Trigonal NaLiZnSe2 from first principles

NaLiZnSe2 was built from NaLiZnO2 (P3m1; itself a constructed crystal) by replacing O by Se.

The geometry is from r2SCAN (VASP, 520 eV cutoff) under symmetry constraints. Single-point runs followed with the hybrid HSE06 (VASP).

Computing times, on virtual CPUs of a shared Intel Xeon server
Method | k-points | One run
r2SCAN (VASP) | 8×8×4 | 3.5 min on 1 CPU
mBJ (VASP) | 8×8×4 | 77 s on 1 CPU
SCAN+rVV10 (VASP) | 8×8×4 | 8.8 min on 1 CPU
HSE06 (VASP) | 4×4×2 | 2.2 min on 1 CPU
DD-RSH-CAM (VASP) | 4×4×2 | 2.7 min on 1 CPU
One run is the wall time to compute the 5-atom cell from scratch, at fixed geometry with those k-points, plus any analysis of its bands, orbitals and charges, which differs between methods. One run of DD-RSH-CAM (VASP) leaves out the run for its permittivity.

For the thermal conductivity, force constants were fitted to randomly displaced supercells, with k-meshes of their own, for the phonons' Boltzmann equation with three-phonon, four-phonon and isotope scattering. The crystal is perfect, ordered and at its 0 K volume, and conduction and scattering by electrons are left out. With r2SCAN or PBEsol, half of about 90 measured crystals came within a fifth and nine in ten within a factor of 2, not counting the softest and most anharmonic, for which no value is given. Heat that tunnels between modes is added, by Wigner's formula. Where no program gave Born charges under r2SCAN, PBEsol's were used, which in eleven tests changed a value by up to 4%. A random alloy can conduct several times less than an ordered one, and tens of times less if its masses differ widely. A learned potential lacks long-range dipole forces, and is typically 10 to 25% from DFT.

The crystal is trigonal (P3m1). Its primitive cell in fractional coordinates:
a, b, c = 4.133, 4.133, 7.05 Å; α, β, γ = 90°, 90°, 120°
Li 0.3333 0.6667 0.3394
Se 0.3333 0.6667 0.7157
Se 0.6667 0.3333 0.2439
Na 0 0 0.0042
Zn 0.6667 0.3333 0.5875

At 0 K, PBEsol in the program VASP finds no imaginary vibration at the zone centre.

Property | r2SCAN | HSE06
Band gap (eV) | 1.74 | 2.24
Formation energy (eV/atom) | −1.181 | n/a
Volume per atom (Å³) | 20.85 | n/a
Mean lattice thermal conductivity at 300 K (W/(m K)) | 2.77 | n/a

In r2SCAN the gap is direct; the valence edge is mainly Se p; the conduction edge is mainly Zn s and Se s. Local-orbital PBEsol in the program GPAW disagrees on the band gap, giving 1.06 eV. WC in the program Quantum ESPRESSO disagrees on the band gap, giving 1.06 eV.